Crystal record: K3RbNa2Ir2Br12 (Cm)

This crystal was built from Rb2NaIrBr6 (P-3m1; itself a constructed crystal) by replacing 75% of the Rb by K in an ordered pattern.

Method
Structure relaxed by PBEsol in the program Quantum ESPRESSO. Also run on that structure: the hybrid HSE06 (VASP). Relaxed separately: the machine-learned potential PET-MAD-S 1.6.

Computing times, on virtual CPUs of a shared Intel Xeon server
Method | k-points | One run
PBEsol (Quantum ESPRESSO) | 3×3×3 | 12 min on 8 CPUs
r2SCAN (VASP) | 3×3×3 | not given
HLE17 (VASP) | 3×3×3 | not given
HSE06 (VASP) | 2×2×2 | not given
PET-MAD-S 1.6 | n/a | under 1 s on 1 CPU
One run is the wall time to compute the 20-atom cell from scratch, at fixed geometry with those k-points, plus any analysis of its bands, orbitals and charges, which differs between methods.

Spin-orbit coupling is left out of the properties listed below, though the crystal holds Ir. The formation energy's elemental references include the Br2 molecule.

Structure
The crystal is monoclinic (Cm). Its primitive cell in extended XYZ format, in Å:
20
Lattice="7.2584 0 0 -3.6292 6.2807 7.061 -3.6292 -6.2816 7.0618" pbc="T T T"
Na 3.629 6.243 7.057
Na 0 0.037 7.053
Br -5.511 -1.047 12.026
Br 1.763 -0.981 4.974
Br 5.502 1.009 2.063
Br -1.754 1.016 9.146
Br 0 2.045 4.95
Br 3.629 -4.274 4.99
Br 0 -2.022 9.118
Br -3.629 4.249 9.152
Br -1.748 -1.047 12.026
Br -1.763 -0.981 4.974
Br 1.757 1.009 2.063
Br 1.754 1.016 9.146
K -3.629 -2.074 9.483
K 3.629 -2.112 2.453
K 3.629 2.098 4.595
Rb 0 -4.191 4.794
Ir 0 0.009 3.518
Ir 0 -0.01 10.585

Properties
Property | PBEsol | HSE06 | PET-MAD-S 1.6
Band gap (eV) | 1.64 | 3.18 | n/a
Formation energy (eV/atom) | −1.258 | n/a | −1.438
Volume per atom (Å³) | 32.19 | n/a | 32.58

In PBEsol the gap is direct in this ordered cell; the valence edge is mainly Ir d and Br p; the conduction edge is mainly Ir d and Br p.

Stability
At 0 K, PET-MAD-S 1.6 finds a vibration that is very soft or unstable.